Relaxed structures: I41/amd TaBO4(110) on P-31m BaSb2O6(11-20)

2 cells of TaBO4(110) on 1 of BaSb2O6(11-20), with [001] along [0001]; the film is strained by +5.0% and +4.9% in the plane and −4.7% along its normal. The learned potential PET-MAD placed the film on the substrate, for up to three pairs of terminations. DFT then relaxed up to 6 Å on each side of the interface, with the rest of the substrate held and the rest of the film rigid, and the same atoms of each slab alone.

The interface (16 B, 7 Ba, 106 O, 14 Sb and 16 Ta atoms), relaxed in r2SCAN+rVV10:
159
Lattice="5.7583 0 0 0 9.2031 0 0 0 50.4" pbc="T T F"
O 3.975 1.765 7.572
O 3.968 7.436 7.568
O 4.524 4.601 8.388
Ba 5.619 9.2 8.597
Sb 3.295 3.063 8.698
Sb 3.294 6.137 8.697
O 2.006 4.6 8.769
O 1.864 1.932 9.636
O 1.864 7.271 9.635
O 4.148 2.797 10.445
O 4.148 6.406 10.442
O 3.994 0 10.691
Ba 0.183 4.601 11.116
Sb 2.878 1.539 11.327
Sb 2.878 7.663 11.326
O 1.72 -0.001 11.864
O 1.754 2.828 12.35
O 1.754 6.376 12.35
O 4 1.768 12.97
O 4 7.435 12.97
O 4 4.602 13.376
Ba 0 0 13.991
Sb 2.879 3.068 13.991
Sb 2.879 6.135 13.991
O 1.758 4.602 14.606
O 1.758 1.768 15.012
O 1.758 7.435 15.012
O 4 2.833 15.627
O 4 6.37 15.627
O 4 0 16.033
Sb 2.879 1.534 16.648
Ba 0 4.602 16.648
Sb 2.879 7.669 16.648
O 1.758 0 17.262
O 1.758 2.833 17.669
O 1.758 6.37 17.669
O 4 1.768 18.283
O 4 7.435 18.283
O 4 4.602 18.69
Ba 0 0 19.304
Sb 2.879 3.068 19.304
Sb 2.879 6.135 19.304
O 1.758 4.602 19.919
O 1.816 1.753 20.353
O 1.796 7.416 20.394
O 4.034 2.886 20.94
O 4.05 6.341 20.882
O 4.144 0.012 21.405
Sb 2.974 1.568 21.965
Sb 3.002 7.635 21.976
Ba 0.031 4.711 22.182
O 1.958 0.002 22.561
O 1.767 2.676 23.137
O 1.842 6.593 23.243
O 4.328 7.132 23.365
O 4.193 1.876 23.554
O 3.547 4.523 23.901
Ba 0.032 9.113 24.197
Sb 3.005 2.846 24.742
Sb 3.168 6.309 24.764
O 1.91 1.566 25.635
O 2.912 8.038 25.598
O 4.889 5.854 25.724
O 1.873 5.421 25.963
O 4.35 0.958 26.337
O 3.491 3.723 26.478
O 0.574 8.647 26.508
Ta 2.477 0.167 27.001
B 2.482 4.684 27.044
B 5.33 0.249 27.142
Ta 5.246 4.894 27.299
O 1.325 4.032 27.7
O 0.548 1.118 27.93
O 3.41 5.532 27.912
O 4.266 8.572 27.924
O 2.851 1.711 28.442
O 0.005 6.34 28.415
O 4.88 3.32 28.487
O 2.017 7.928 28.476
Ta 1.003 2.479 29.212
B 3.85 2.493 29.199
B 1.005 7.173 29.233
Ta 3.813 7.17 29.239
O 2.84 3.353 29.938
O 4.856 1.691 29.989
O 1.978 6.326 29.985
O 5.731 7.944 29.969
O 0.555 4.029 30.541
O 4.292 5.641 30.543
O 1.413 1.032 30.565
O 3.423 8.605 30.576
B 2.418 0.225 31.31
Ta 5.298 0.224 31.311
Ta 2.418 4.825 31.311
B 5.298 4.827 31.31
O 3.43 1.039 32.071
O 4.285 4.018 32.076
O 0.551 5.641 32.071
O 1.405 8.62 32.076
O 5.724 1.718 32.635
O 1.992 3.338 32.64
O 2.845 6.32 32.635
O 4.872 7.94 32.64
B 0.979 2.525 33.402
Ta 3.86 2.526 33.402
Ta 0.98 7.128 33.402
B 3.858 7.126 33.402
O 1.992 1.733 34.166
O 5.724 3.314 34.171
O 4.872 6.335 34.166
O 2.845 7.915 34.171
O 4.283 1.013 34.721
O 3.431 4.033 34.725
O 1.404 5.615 34.721
O 0.552 8.635 34.725
Ta 2.418 0.224 35.49
B 5.298 0.225 35.49
B 2.418 4.827 35.49
Ta 5.298 4.825 35.49
O 0.551 1.039 36.25
O 1.405 4.018 36.255
O 3.43 5.641 36.25
O 4.285 8.62 36.255
O 2.845 1.718 36.814
O 4.872 3.338 36.819
O 5.724 6.32 36.814
O 1.992 7.94 36.819
Ta 0.98 2.526 37.581
B 3.858 2.525 37.581
B 0.979 7.126 37.581
Ta 3.86 7.128 37.581
O 4.882 1.757 38.347
O 2.86 3.31 38.345
O 2.003 6.358 38.347
O 5.739 7.911 38.345
O 0.546 4.132 38.808
O 3.425 8.734 38.808
O 1.375 1.051 38.965
O 4.254 5.653 38.965
Ta 5.219 0.186 39.653
B 2.471 0.332 39.652
Ta 2.34 4.788 39.653
B 5.35 4.934 39.652
O 3.442 1.124 40.421
O 0.562 5.726 40.421
O 4.522 3.957 40.467
O 1.642 8.558 40.467
O 1.873 3.37 40.879
O 4.752 7.971 40.879
O 5.685 1.187 41.232
O 2.805 5.789 41.232
Ta 4.448 2.548 41.678
Ta 1.569 7.15 41.678
B 1.634 3.014 42.176
B 4.513 7.616 42.176
O 0.32 3.106 42.664
O 3.199 7.708 42.664
O 2.833 2.611 42.814
O 5.712 7.213 42.814

The strained slab of I41/amd TaBO4(110) alone (16 B, 64 O and 16 Ta atoms), relaxed in r2SCAN+rVV10:
96
Lattice="5.7583 0 0 0 9.2031 0 0 0 30.24" pbc="T T F"
O 1.406 0.286 6.75
O 4.286 4.888 6.75
O 4.658 0.791 6.899
O 1.779 5.393 6.898
B 0.215 0.701 7.386
B 3.095 5.303 7.386
Ta 3.029 0.242 7.88
Ta 0.15 4.844 7.88
O 1.398 3.502 8.356
O 4.277 8.103 8.356
O 0.46 1.079 8.676
O 3.339 5.681 8.676
O 3.12 1.653 9.085
O 4.903 3.431 9.138
O 0.241 6.254 9.085
O 2.024 8.032 9.138
Ta 0.92 2.485 9.918
B 3.936 2.628 9.91
Ta 3.799 7.086 9.918
B 1.056 7.229 9.91
O 2.846 3.347 10.597
O 5.725 7.948 10.597
O 4.89 1.823 10.75
O 2.011 6.425 10.75
O 1.448 1.01 11.215
O 0.589 4.053 11.216
O 4.328 5.612 11.215
O 3.469 8.654 11.216
B 2.445 0.221 11.984
Ta 5.324 0.219 11.985
Ta 2.445 4.821 11.985
B 5.324 4.822 11.984
O 3.457 1.035 12.745
O 4.312 4.014 12.75
O 0.578 5.636 12.745
O 1.432 8.616 12.75
O 5.751 1.714 13.309
O 2.019 3.334 13.314
O 2.872 6.315 13.309
O 4.899 7.935 13.314
B 1.006 2.52 14.076
Ta 3.886 2.522 14.076
Ta 1.007 7.124 14.076
B 3.885 7.122 14.076
O 2.019 1.728 14.84
O 5.751 3.309 14.845
O 4.899 6.33 14.84
O 2.872 7.911 14.845
O 4.31 1.009 15.395
O 3.458 4.029 15.399
O 1.431 5.611 15.395
O 0.579 8.63 15.399
Ta 2.445 0.219 16.164
B 5.324 0.221 16.164
B 2.445 4.822 16.164
Ta 5.324 4.821 16.164
O 0.578 1.035 16.924
O 1.432 4.014 16.929
O 3.457 5.636 16.924
O 4.312 8.616 16.929
O 2.872 1.714 17.488
O 4.899 3.334 17.493
O 5.751 6.315 17.488
O 2.019 7.935 17.493
Ta 1.007 2.522 18.255
B 3.885 2.52 18.255
B 1.006 7.122 18.255
Ta 3.886 7.124 18.255
O 4.909 1.752 19.021
O 2.887 3.305 19.019
O 2.03 6.354 19.021
O 0.008 7.907 19.019
O 0.573 4.128 19.482
O 3.452 8.729 19.482
O 1.402 1.047 19.639
O 4.281 5.648 19.639
Ta 5.246 0.182 20.327
B 2.498 0.328 20.326
Ta 2.367 4.783 20.327
B 5.377 4.929 20.326
O 3.469 1.12 21.095
O 4.548 3.952 21.141
O 0.589 5.721 21.095
O 1.669 8.554 21.141
O 1.899 3.365 21.552
O 4.779 7.967 21.552
O 5.712 1.183 21.906
O 2.832 5.784 21.906
Ta 4.475 2.544 22.352
Ta 1.596 7.145 22.352
B 1.661 3.01 22.85
B 4.54 7.611 22.85
O 0.347 3.102 23.338
O 3.226 7.703 23.338
O 2.86 2.607 23.488
O 5.739 7.209 23.488
